Relaxed point defects in LaRhGe (Pnma)

Each is one defect in a periodic cell, named by the atoms that it adds and removes. Nearby atoms may have rearranged, and its site needn't be the most stable one. Unless it was free, the lattice is the bulk crystal's, which may come from another functional.

One La vacancy (Ge16La15Rh16), relaxed in r2SCAN:
47
Lattice="-7.5789 0 7.0427 0 9.1825 -7.0427 -15.1579 18.365 -14.0854" pbc="T T T"
Ge -12.827 24.125 -18.402
La -15.33 24.096 -16.399
Ge -13.704 21.795 -14.837
Rh -16.192 21.808 -14.599
Rh -14.091 19.513 -13.552
Ge -16.615 19.513 -13.341
La -11.184 17.214 -12.885
La -18.791 21.804 -12.892
La -15.018 17.372 -11.634
Ge -5.248 14.9 -11.36
Ge -12.756 19.513 -11.341
Rh -10.312 14.911 -11.109
Rh -17.944 19.513 -11.093
Rh -20.013 21.814 -10.058
Rh -12.379 17.19 -10.041
Ge -17.511 17.244 -9.788
La -7.751 14.93 -9.356
La -11.566 14.923 -8.277
La -19.059 19.513 -8.281
Ge -6.21 12.544 -7.909
Ge -13.789 17.299 -7.909
Rh -8.66 12.634 -7.607
Rh -16.239 17.209 -7.607
Rh -6.536 10.33 -6.544
Rh -14.102 14.871 -6.511
Ge -8.998 10.33 -6.333
Ge -16.585 14.889 -6.278
La -3.633 8.04 -5.849
La -11.184 12.629 -5.842
La -7.405 8.026 -4.789
La -15.018 12.471 -4.591
Ge -5.254 10.33 -4.314
Rh -2.733 5.75 -4.066
Rh -10.278 10.33 -4.072
Rh -4.855 8.03 -3.016
Rh -12.379 12.653 -2.999
Ge -9.895 8.036 -2.751
Ge -17.511 12.6 -2.745
La -7.73 10.33 -2.308
La -11.597 10.33 -1.268
La -3.987 5.738 -1.235
Ge -6.125 8.048 -0.752
Rh -8.613 8.035 -0.514
Rh -6.523 5.79 0.532
Ge -9.006 5.771 0.764
La -7.405 3.452 2.254
Ge -9.895 3.442 4.291
